Relaxed surfaces of InAlSb2 (Pmc21)

Miller indices refer to the conventional cell with roughly a = 4.5 Å, b = 7.8 Å, c = 7.3 Å. A slab's termination, or an adsorbate's site, needn't be the most stable one. Unless it was free, the lattice is the bulk crystal's, which may come from another functional.

A (010) slab (4 Al, 4 In and 8 Sb atoms), relaxed in r2SCAN+rVV10:
16
Lattice="4.4569 0 0 0 7.3635 0 0 0 27.1801" pbc="T T F"
Sb 0 4.401 6.894
In 0 6.99 7.778
Al 2.228 3.859 8.333
Sb 2.228 1.128 8.548
Sb 2.228 4.759 10.862
Al 2.228 0.073 11.029
In 0 3.751 12.232
Sb 0 0.92 12.254
In 0 0.069 14.948
Sb 0 4.602 14.926
Al 2.228 3.755 16.151
Sb 2.228 1.077 16.318
Sb 2.228 4.81 18.632
Al 2.228 0.177 18.847
In 0 3.309 19.402
Sb 0 0.72 20.286

A (010) slab (4 Al, 4 In and 8 Sb atoms), relaxed in r2SCAN+rVV10:
16
Lattice="4.4569 0 0 0 7.3635 0 0 0 27.4256" pbc="T T F"
Sb 2.228 4.597 6.882
Al 2.228 6.986 7.857
In 0 3.88 8.448
Sb 0 0.964 8.457
In 0 0.047 11.174
Sb 0 4.582 11.2
Al 2.228 3.751 12.427
Sb 2.228 1.075 12.53
Sb 2.228 4.757 14.896
Al 2.228 0.069 14.998
Sb 0 0.9 16.226
In 0 3.729 16.252
In 0 0.199 18.978
Sb 0 4.646 18.969
Al 2.228 3.304 19.569
Sb 2.228 0.915 20.543

A (100) slab (6 Al, 6 In and 12 Sb atoms), relaxed in r2SCAN+rVV10 with the first 8 atoms held:
24
Lattice="7.3635 0 0 0 7.736 0 0 0 25.4823" pbc="T T F"
Sb 4.705 1.193 11.627
Al 0.014 1.269 11.627
Sb 1.023 6.543 11.627
Al 3.696 6.467 11.627
Sb 0.852 2.498 13.855
In 3.677 2.552 13.855
Sb 4.534 5.238 13.855
In 7.359 5.184 13.855
Sb 4.669 1.314 6.874
Sb 0.988 6.422 6.874
Al 7.109 0.827 7.738
Al 3.428 6.909 7.738
In 3.719 2.466 9.29
In 0.038 5.27 9.29
Sb 0.87 2.538 9.426
Sb 4.552 5.198 9.426
Sb 4.708 1.165 16.103
Al 0.032 1.322 16.128
Al 3.714 6.414 16.128
Sb 1.027 6.571 16.103
In 3.355 2.952 17.782
In 7.037 4.784 17.782
Sb 0.744 2.318 18.497
Sb 4.426 5.418 18.497

A (110) slab (6 Al, 6 In and 12 Sb atoms), relaxed in r2SCAN+rVV10:
24
Lattice="7.3635 0 0 0 8.928 0 0 0 23.432" pbc="T T F"
Sb 0.954 0.11 6.909
Sb 0.724 4.361 6.891
In 3.312 4.443 7.78
Al 3.343 0.029 7.89
Al 0.197 2.208 8.403
Sb 4.818 2.16 8.403
In 0.2 6.725 8.368
Sb 4.667 6.77 8.6
Sb 0.931 2.162 10.991
In 3.769 2.214 11.082
Al 3.777 6.722 11.146
Sb 1.097 6.775 11.062
In 0.087 4.489 12.35
Al 0.095 8.909 12.286
Sb 4.612 4.541 12.441
Sb 4.779 8.857 12.37
Sb 0.985 8.861 14.832
Sb 1.136 4.543 15.029
Al 3.878 4.495 15.029
In 3.881 8.906 15.064
Al 7.024 6.674 15.542
In 6.993 2.26 15.652
Sb 4.405 2.342 16.541
Sb 4.636 6.593 16.523

A (120) slab (8 Al, 8 In and 16 Sb atoms), relaxed in r2SCAN+rVV10:
32
Lattice="7.3635 0 0 0 11.8027 0 0 0 25.02" pbc="T T F"
Sb 1.03 1.08 6.957
Sb 4.502 9.951 7.53
Al 3.426 0.522 7.863
In 7.13 10.701 8.114
Sb 0.75 5.045 8.262
Al 0.204 2.548 9.049
Sb 4.834 2.481 8.958
In 3.356 4.85 9.106
Al 3.769 9.328 10.026
Sb 1.081 9.27 10.137
In 0.094 6.622 10.49
Sb 4.618 6.834 10.63
Sb 0.945 1.61 11.471
In 3.79 1.68 11.517
Al 0.098 10.91 11.999
Sb 4.774 10.881 11.962
Al 3.779 5.963 13.021
Sb 1.092 5.993 13.058
In 0.109 3.391 13.503
Sb 4.627 3.461 13.549
Sb 0.936 10.039 14.39
In 3.775 10.251 14.53
Sb 4.763 7.604 14.883
Al 0.088 7.545 14.994
In 7.037 0.221 15.914
Al 3.886 2.522 15.971
Sb 1.153 2.59 16.062
Sb 4.431 0.026 16.758
In 3.449 6.172 16.906
Al 7.107 4.548 17.157
Sb 0.821 6.922 17.49
Sb 4.712 3.99 18.063

A (130) slab (10 Al, 10 In and 20 Sb atoms), relaxed in r2SCAN+rVV10:
40
Lattice="7.3635 0 0 0 15.4475 0 0 0 23.4344" pbc="T T F"
Sb 4.716 13.978 6.919
Sb 0.828 1.297 6.957
Sb 4.497 6.288 7.094
Sb 1.04 9.291 7.073
In 3.461 0.862 7.749
In 7.126 6.921 7.783
Al 7.124 14.51 7.815
Al 3.446 8.576 7.858
In 0.085 2.494 9.412
Al 3.783 5.205 9.436
Al 0.125 10.22 9.407
Sb 4.79 10.292 9.35
In 3.783 12.946 9.384
Sb 1.092 5.148 9.505
Sb 0.937 12.789 9.457
Sb 4.616 2.643 9.587
Sb 4.774 6.358 11.636
Sb 0.929 8.946 11.641
Al 0.101 6.38 11.66
In 3.771 8.994 11.652
Al 3.783 1.335 11.774
Sb 1.092 1.357 11.798
In 0.089 14.169 11.783
Sb 4.611 14.217 11.794
Sb 0.934 5.073 13.847
Sb 4.774 2.568 13.929
Al 0.102 2.511 13.998
In 3.766 5.221 14.023
Sb 4.619 10.374 13.978
Al 3.807 12.943 14.028
In 0.101 10.217 14.051
Sb 1.108 12.871 14.084
Al 3.442 8.653 15.62
Al 7.128 14.587 15.577
In 3.444 0.794 15.652
In 7.143 6.854 15.686
Sb 0.815 1.427 16.34
Sb 4.721 13.873 16.361
Sb 4.51 6.419 16.478
Sb 1.034 9.185 16.515

A (100) slab (12 Al, 12 In and 24 Sb atoms), relaxed in r2SCAN+rVV10:
48
Lattice="7.3635 0 0 0 15.472 0 0 0 27.7108" pbc="T T F"
Sb 0.797 10.051 7.028
Sb 4.479 13.157 7.028
In 3.385 10.717 7.771
In 7.067 12.491 7.771
Sb 4.655 1.375 9.039
Sb 0.973 6.361 9.039
Al 0.188 8.9 9.364
Sb 4.817 8.89 9.362
Sb 1.136 14.318 9.362
Al 3.869 14.308 9.364
Al 7.047 0.96 9.956
Al 3.365 6.776 9.956
In 3.77 2.455 11.476
In 0.089 5.281 11.476
Sb 0.928 10.21 11.598
In 3.769 10.292 11.649
In 0.087 12.916 11.649
Sb 4.61 12.998 11.598
Sb 0.923 2.548 11.667
Sb 4.605 5.188 11.667
Sb 4.773 1.199 13.81
Sb 1.091 6.537 13.81
Al 0.092 9.014 13.835
Al 3.774 14.194 13.835
Al 0.092 1.278 13.876
Al 3.774 6.458 13.876
Sb 4.773 8.935 13.9
Sb 1.091 14.273 13.9
Sb 0.923 10.284 16.043
Sb 4.605 12.924 16.043
Sb 0.928 2.474 16.112
In 3.769 2.556 16.062
In 0.087 5.18 16.062
Sb 4.61 5.262 16.112
In 3.77 10.191 16.235
In 0.089 13.017 16.235
Al 7.047 8.696 17.755
Al 3.365 14.512 17.755
Al 0.188 1.164 18.347
Sb 4.817 1.154 18.349
Sb 1.136 6.582 18.349
Al 3.869 6.572 18.347
Sb 4.655 9.111 18.672
Sb 0.973 14.097 18.672
In 3.385 2.981 19.94
In 7.067 4.755 19.94
Sb 0.797 2.315 20.683
Sb 4.479 5.421 20.683
